Relaxed structures: P63/mcm Zr5Ge3(0001) on P63/mmc Ru(0001)

1 cell of Zr5Ge3(0001) on 9 of Ru(0001), with [2-1-10] along [11-20]; the film is strained by +0.4% and +0.4% in the plane and −0.1% along its normal. The learned potential PET-MAD placed the film on the substrate, for up to three pairs of terminations. DFT then relaxed up to 6 Å on each side of the interface, with the rest of the substrate held and the rest of the film rigid, and the same atoms of each slab alone.

The interface (15 Ge, 54 Ru and 25 Zr atoms), relaxed in r2SCAN+rVV10:
94
Lattice="8.0975 0 0 -4.0488 7.0126 0 0 0 38.4" pbc="T T F"
Ru 0.001 1.557 6.658
Ru 2.7 1.557 6.658
Ru 5.399 1.557 6.658
Ru -1.349 3.895 6.658
Ru 1.35 3.895 6.658
Ru 4.05 3.895 6.658
Ru -2.698 6.232 6.658
Ru 0.001 6.232 6.658
Ru 2.7 6.232 6.658
Ru 1.35 0.779 8.71
Ru 4.049 0.779 8.71
Ru 6.748 0.779 8.71
Ru 0 3.117 8.71
Ru 2.699 3.117 8.71
Ru 5.399 3.117 8.71
Ru -1.349 5.455 8.71
Ru 1.35 5.455 8.71
Ru 4.049 5.455 8.71
Ru -0.001 1.557 10.861
Ru 2.699 1.557 10.861
Ru 5.398 1.557 10.861
Ru -1.35 3.895 10.861
Ru 1.349 3.895 10.861
Ru 4.048 3.895 10.861
Ru -2.7 6.232 10.861
Ru -0.001 6.232 10.861
Ru 2.699 6.232 10.861
Ru 1.382 0.757 13.016
Ru 4.075 0.771 13.017
Ru 6.773 0.761 13.011
Ru 0.024 3.09 13.01
Ru 2.719 3.098 13.015
Ru 5.414 3.101 13.005
Ru -1.314 5.443 13.012
Ru 1.375 5.439 13.011
Ru 4.075 5.438 13.015
Ru 0.022 1.511 15.123
Ru 2.707 1.548 15.138
Ru 5.422 1.557 15.137
Ru -1.338 3.882 15.099
Ru 1.346 3.895 15.131
Ru 4.026 3.899 15.12
Ru -2.687 6.211 15.133
Ru 2.711 6.224 15.096
Ru 0.044 6.253 15.122
Ru 1.425 0.729 17.225
Ru 4.057 0.833 17.221
Ru -0.061 3.046 17.179
Ru 2.661 3.086 17.214
Ru 5.38 3.209 17.184
Ru -1.225 5.398 17.186
Ru 6.785 0.733 17.267
Ru 4.013 5.448 17.263
Ru 1.381 5.476 17.262
Ge 0.197 1.225 19.322
Ge 3.65 3.897 19.327
Ge 0.21 6.579 19.331
Zr -2.401 5.651 19.448
Zr 5.768 2.13 19.47
Zr 0.678 3.936 19.476
Zr 2.696 1.56 20.369
Zr 2.705 6.232 20.378
Ge 5.157 1.131 22.067
Zr -0.307 2.104 22.051
Ge 1.822 3.898 22.076
Zr 4.686 3.887 22.054
Zr -0.338 5.663 22.057
Ge -2.929 6.642 22.069
Zr 2.695 1.557 23.396
Zr 2.711 6.225 23.395
Ge 0.225 1.176 24.84
Zr 5.725 2.111 24.839
Zr 0.714 3.896 24.84
Ge 3.616 3.894 24.839
Zr -2.373 5.674 24.839
Ge 0.225 6.612 24.839
Zr 2.705 1.556 26.237
Zr 2.705 6.231 26.237
Ge 5.177 1.166 27.641
Zr -0.315 2.106 27.649
Ge 1.804 3.893 27.641
Zr 4.688 3.895 27.647
Ge -2.921 6.624 27.642
Zr -0.312 5.685 27.65
Zr 2.705 1.556 29.041
Zr 2.705 6.231 29.039
Zr 5.74 2.136 30.251
Zr 0.681 3.894 30.252
Zr -2.355 5.651 30.251
Ge 0.252 1.13 30.563
Ge 3.565 3.894 30.562
Ge 0.252 6.657 30.566
Zr 2.703 1.558 31.785
Zr 2.706 6.23 31.785

The strained slab of P63/mcm Zr5Ge3(0001) alone (15 Ge and 25 Zr atoms), relaxed in r2SCAN+rVV10:
40
Lattice="8.0975 0 0 -4.0488 7.0126 0 0 0 25.6" pbc="T T F"
Ge 0.186 1.221 6.487
Ge 3.668 3.887 6.484
Ge 0.189 6.556 6.496
Zr -2.407 5.726 6.65
Zr 5.694 2.065 6.665
Zr 0.767 3.892 6.651
Zr 2.687 1.56 7.706
Zr 2.71 6.219 7.707
Ge 5.155 1.132 9.283
Zr -0.321 2.092 9.298
Ge 1.805 3.89 9.286
Zr 4.675 3.883 9.297
Zr -0.34 5.64 9.293
Ge -2.928 6.623 9.286
Zr 2.688 1.547 10.674
Zr 2.7 6.216 10.674
Ge 0.217 1.167 12.087
Zr 5.716 2.103 12.086
Zr 0.705 3.887 12.088
Ge 3.607 3.886 12.086
Zr -2.381 5.666 12.086
Ge 0.217 6.604 12.087
Zr 2.696 1.548 13.484
Zr 2.696 6.223 13.485
Ge 5.168 1.157 14.888
Zr -0.323 2.098 14.897
Ge 1.796 3.885 14.888
Zr 4.68 3.887 14.895
Zr -0.32 5.677 14.898
Ge -2.93 6.615 14.889
Zr 2.697 1.548 16.288
Zr 2.697 6.223 16.286
Zr 5.731 2.128 17.499
Zr 0.673 3.886 17.5
Zr -2.363 5.643 17.499
Ge 0.243 1.122 17.81
Ge 3.557 3.886 17.81
Ge 0.244 6.649 17.814
Zr 2.694 1.549 19.032
Zr 2.697 6.222 19.032

The interface (15 Ge, 54 Ru and 25 Zr atoms), relaxed in r2SCAN+rVV10:
94
Lattice="8.0975 0 0 -4.0488 7.0126 0 0 0 38.4" pbc="T T F"
Ru 0.001 1.557 6.83
Ru 2.7 1.557 6.83
Ru 5.399 1.557 6.83
Ru -1.349 3.895 6.83
Ru 1.35 3.895 6.83
Ru 4.05 3.895 6.83
Ru -2.698 6.232 6.83
Ru 0.001 6.232 6.83
Ru 2.7 6.232 6.83
Ru 1.35 0.779 8.882
Ru 4.049 0.779 8.882
Ru 6.748 0.779 8.882
Ru 0 3.117 8.882
Ru 2.699 3.117 8.882
Ru 5.399 3.117 8.882
Ru -1.349 5.455 8.882
Ru 1.35 5.455 8.882
Ru 4.049 5.455 8.882
Ru -0.001 1.557 11.034
Ru 2.699 1.557 11.034
Ru 5.398 1.557 11.034
Ru -1.35 3.895 11.034
Ru 1.349 3.895 11.034
Ru 4.048 3.895 11.034
Ru -2.7 6.232 11.034
Ru -0.001 6.232 11.034
Ru 2.699 6.232 11.034
Ru 1.366 0.738 13.168
Ru 4.072 0.736 13.174
Ru 6.768 0.764 13.219
Ru 0 3.12 13.167
Ru 2.722 3.097 13.194
Ru 5.448 3.11 13.171
Ru -1.327 5.44 13.197
Ru 1.347 5.452 13.17
Ru 4.097 5.454 13.162
Ru 2.701 1.397 15.231
Ru 0.118 1.628 15.235
Ru 5.281 1.615 15.226
Ru 1.217 3.97 15.248
Ru 4.187 3.97 15.223
Ru 2.717 6.078 15.231
Ru -1.332 3.901 15.466
Ru -2.694 6.214 15.464
Ru -0.004 6.241 15.47
Ru 6.738 0.769 16.942
Ru 2.722 3.103 16.945
Ru 1.326 0.821 17.519
Ru 5.354 3.073 17.515
Ru 1.414 5.446 17.532
Ru -1.339 5.452 17.616
Ru -0.014 3.121 17.723
Ru 4.07 0.745 17.839
Ru 4.101 5.47 17.791
Zr 6.744 0.788 19.228
Zr 2.697 3.113 19.225
Zr 1.733 0.126 20.134
Zr 5.78 3.789 20.131
Zr 0.588 5.465 20.132
Ge 4.295 1.212 20.524
Ge 0.238 2.702 20.513
Ge 3.56 5.457 20.506
Zr 6.748 0.78 21.887
Zr 2.695 3.121 21.886
Zr 3.698 0.179 23.25
Ge 1.135 1.152 23.249
Ge 5.173 2.729 23.244
Ge 1.774 5.457 23.248
Zr -0.33 3.68 23.284
Zr 4.697 5.454 23.278
Zr 6.745 0.78 24.657
Zr 2.696 3.118 24.657
Zr 1.668 0.222 26.054
Ge 4.266 1.16 26.054
Ge 0.217 2.737 26.055
Zr 5.717 3.672 26.054
Zr 0.706 5.457 26.055
Ge 3.607 5.455 26.054
Zr 6.748 0.78 27.459
Zr 2.697 3.117 27.459
Zr 3.713 0.206 28.814
Zr -0.337 3.697 28.815
Zr 4.711 5.457 28.811
Ge 1.112 1.189 28.88
Ge 5.161 2.712 28.877
Ge 1.816 5.455 28.88
Zr 6.745 0.779 30.404
Zr 2.698 3.118 30.406
Zr 1.682 0.205 31.517
Zr 5.727 3.692 31.515
Zr 0.681 5.455 31.519
Ge 4.262 1.148 31.573
Ge 0.212 2.745 31.572
Ge 3.624 5.454 31.57

The strained slab of P63/mcm Zr5Ge3(0001) alone (15 Ge and 25 Zr atoms), relaxed in r2SCAN+rVV10:
40
Lattice="8.0975 0 0 -4.0488 7.0126 0 0 0 25.6" pbc="T T F"
Zr 6.726 0.81 6.555
Zr 2.741 3.108 6.556
Ge 0.241 2.709 7.746
Ge 3.579 5.455 7.744
Ge 4.291 1.193 7.787
Zr 1.662 0.226 8.114
Zr 5.746 3.712 8.081
Zr 0.718 5.445 8.115
Zr 6.755 0.765 9.297
Zr 2.689 3.114 9.297
Zr 3.715 0.195 10.726
Ge 5.167 2.71 10.718
Zr -0.315 3.65 10.707
Zr 4.673 5.445 10.706
Ge 1.126 1.152 10.752
Ge 1.789 5.444 10.753
Zr 6.749 0.774 12.118
Zr 2.7 3.112 12.119
Zr 1.672 0.217 13.516
Ge 4.269 1.155 13.516
Ge 0.221 2.731 13.517
Zr 5.72 3.667 13.516
Ge 3.611 5.45 13.516
Zr 0.709 5.451 13.517
Zr 6.751 0.775 14.922
Zr 2.701 3.112 14.921
Zr 3.717 0.201 16.276
Ge 1.116 1.183 16.342
Ge 5.165 2.707 16.339
Zr -0.334 3.692 16.277
Ge 1.819 5.45 16.342
Zr 4.715 5.452 16.273
Zr 6.749 0.774 17.866
Zr 2.702 3.112 17.868
Zr 1.685 0.2 18.979
Ge 4.266 1.143 19.035
Ge 0.216 2.74 19.034
Zr 5.731 3.687 18.977
Zr 0.685 5.45 18.981
Ge 3.628 5.449 19.032

The interface (15 Ge, 54 Ru and 25 Zr atoms), relaxed in r2SCAN+rVV10:
94
Lattice="8.0975 0 0 -4.0488 7.0126 0 0 0 40.32" pbc="T T F"
Ru 0.001 1.557 7.386
Ru 2.7 1.557 7.386
Ru 5.399 1.557 7.386
Ru -1.349 3.895 7.386
Ru 1.35 3.895 7.386
Ru 4.05 3.895 7.386
Ru -2.698 6.232 7.386
Ru 0.001 6.232 7.386
Ru 2.7 6.232 7.386
Ru 1.35 0.779 9.438
Ru 4.049 0.779 9.438
Ru 6.748 0.779 9.438
Ru 0 3.117 9.438
Ru 2.699 3.117 9.438
Ru 5.399 3.117 9.438
Ru -1.349 5.455 9.438
Ru 1.35 5.455 9.438
Ru 4.049 5.455 9.438
Ru -0.001 1.557 11.589
Ru 2.699 1.557 11.589
Ru 5.398 1.557 11.589
Ru -1.35 3.895 11.589
Ru 1.349 3.895 11.589
Ru 4.048 3.895 11.589
Ru -2.7 6.232 11.589
Ru -0.001 6.232 11.589
Ru 2.699 6.232 11.589
Ru 1.371 0.775 13.734
Ru 4.062 0.762 13.741
Ru 6.772 0.775 13.746
Ru 2.708 3.095 13.736
Ru 5.428 3.098 13.739
Ru -1.322 5.436 13.742
Ru 1.365 5.433 13.745
Ru 4.08 5.436 13.741
Ru 0.027 3.107 13.755
Ru 5.377 1.541 15.829
Ru 4.05 3.829 15.82
Ru 2.706 6.234 15.817
Ru -2.645 6.274 15.804
Ru 0.03 1.56 15.877
Ru 2.701 1.55 15.914
Ru -1.334 3.89 15.876
Ru 1.379 3.866 15.887
Ru -0.009 6.237 15.867
Ru 4.257 5.338 17.749
Ru 6.742 0.872 17.881
Ru 5.426 3.06 17.929
Ru 1.279 5.427 17.882
Ru 1.326 0.784 18.021
Ru 4.061 0.763 18.015
Ru -0.007 3.193 18.049
Ru 2.716 3.131 18.069
Ru -1.33 5.464 18.053
Zr 3.055 6.057 19.592
Ge 5.546 1.158 20.283
Ge -2.409 6.574 20.359
Zr 0.146 1.947 20.475
Zr 5.14 3.868 20.47
Zr 0.071 5.426 20.506
Ge 2.253 3.702 20.651
Zr 3.203 1.394 21.704
Zr 3.099 6.172 22.068
Zr 6.184 2.046 23.249
Ge 0.694 1.089 23.291
Ge 4.049 3.759 23.272
Zr -1.948 5.574 23.256
Ge 0.634 6.528 23.323
Zr 1.152 3.784 23.353
Zr 3.144 1.465 24.666
Zr 3.153 6.125 24.73
Ge 5.63 1.071 26.091
Zr 0.131 2.006 26.091
Ge 2.24 3.789 26.092
Zr 5.143 3.788 26.091
Zr 0.129 5.572 26.092
Ge -2.468 6.507 26.091
Zr 3.15 1.451 27.489
Zr 3.15 6.126 27.489
Ge 0.703 1.065 28.903
Zr 6.174 2.002 28.893
Zr 1.157 3.795 28.896
Ge 4.036 3.763 28.906
Zr -1.938 5.568 28.892
Ge 0.658 6.536 28.905
Zr 3.149 6.128 30.245
Zr 3.15 1.45 30.476
Zr 0.11 2.047 31.498
Zr 5.193 3.789 31.499
Zr 0.102 5.527 31.501
Ge 5.641 1.025 31.733
Ge 2.283 3.822 31.735
Ge -2.516 6.526 31.728
Zr 3.153 6.13 32.984

The strained slab of P63/mcm Zr5Ge3(0001) alone (15 Ge and 25 Zr atoms), relaxed in r2SCAN+rVV10:
40
Lattice="8.0975 0 0 -4.0488 7.0126 0 0 0 26.88" pbc="T T F"
Zr 3.197 6.147 6.545
Ge 2.283 3.832 7.736
Ge 5.683 1.06 7.76
Ge -2.451 6.512 7.759
Zr 5.209 3.795 8.03
Zr 0.143 5.562 8.039
Zr 0.174 2.04 8.051
Zr 3.183 1.468 9.042
Zr 3.195 6.135 9.251
Zr 6.223 2.027 10.636
Zr 1.212 3.803 10.625
Ge 4.093 3.772 10.645
Zr -1.891 5.595 10.638
Ge 0.737 1.081 10.661
Ge 0.702 6.557 10.651
Zr 3.187 1.469 12.029
Zr 3.193 6.132 12.024
Ge 5.667 1.08 13.439
Zr 0.168 2.015 13.439
Ge 2.277 3.797 13.44
Zr 5.18 3.797 13.439
Zr 0.166 5.581 13.44
Ge -2.431 6.515 13.439
Zr 3.187 1.46 14.837
Zr 3.187 6.135 14.837
Zr 6.211 2.01 16.241
Zr 1.194 3.804 16.244
Zr -1.901 5.576 16.24
Ge 0.74 1.074 16.251
Ge 4.073 3.772 16.254
Ge 0.695 6.544 16.253
Zr 3.185 6.137 17.593
Zr 3.187 1.459 17.824
Zr 0.147 2.056 18.846
Zr 5.23 3.798 18.847
Zr 0.139 5.536 18.849
Ge 5.678 1.033 19.081
Ge 2.32 3.831 19.082
Ge -2.479 6.535 19.076
Zr 3.19 6.138 20.332
